Relaxed point defects in Zr2V2C3 (C2/m)

Each is one defect in a periodic cell, named by the atoms that it adds and removes. Nearby atoms may have rearranged, and its site needn't be the most stable one. Unless it was free, the lattice is the bulk crystal's, which may come from another functional.

N in place of one C atom (C26NV18Zr18), relaxed in PBEsol:
63
Lattice="0 9.4552 0 -7.0862 -4.7276 4.9798 9.1145 0 5.0145" pbc="T T T"
N 0 0 0
C 0 3.144 0
C 0 6.311 0
C 2.274 1.574 1.317
C 2.276 4.728 1.32
C 2.274 7.882 1.317
V 1.058 0 1.695
V 1.063 3.152 1.702
V 1.063 6.304 1.702
V -2.757 0 3.293
V 2.649 1.574 3.299
V -2.751 3.151 3.292
V 2.651 4.728 3.303
V -2.751 6.304 3.292
V 2.649 7.881 3.299
C -3.971 -1.578 3.671
C 1.43 0 3.671
C -3.971 1.578 3.671
C 1.437 3.152 3.684
C -3.967 4.728 3.672
C 1.437 6.303 3.684
Zr -5.607 -3.16 4.186
Zr -0.208 -1.576 4.191
Zr -5.606 0 4.182
Zr 5.195 0 4.203
Zr -0.208 1.576 4.191
Zr -5.607 3.16 4.186
Zr 5.2 3.151 4.206
Zr -0.202 4.728 4.201
Zr 5.2 6.305 4.206
C -1.686 -3.151 4.993
C -1.689 0 4.992
C 3.714 1.576 5.002
C -1.686 3.151 4.993
C 3.717 4.728 5.003
C 3.714 7.879 5.002
Zr -3.171 -1.577 5.788
Zr 2.23 0 5.794
Zr -3.171 1.577 5.788
Zr 7.635 1.568 5.809
Zr 2.236 3.151 5.803
Zr -3.167 4.728 5.791
Zr 7.635 4.728 5.812
Zr 2.236 6.304 5.803
Zr 7.635 7.888 5.809
C 0.592 -1.576 6.31
C 5.996 0 6.322
C 0.592 1.576 6.31
C 5.999 3.149 6.324
C 0.599 4.728 6.323
C 5.999 6.306 6.324
V -0.62 -3.153 6.695
V 4.779 -1.577 6.702
V -0.623 0 6.691
V 4.779 1.577 6.702
V -0.62 3.153 6.695
V 4.785 4.728 6.701
V 0.965 -1.576 8.292
V 0.965 1.576 8.292
V 0.97 4.728 8.299
C -0.245 -3.154 8.677
C -0.248 0 8.674
C -0.245 3.154 8.677
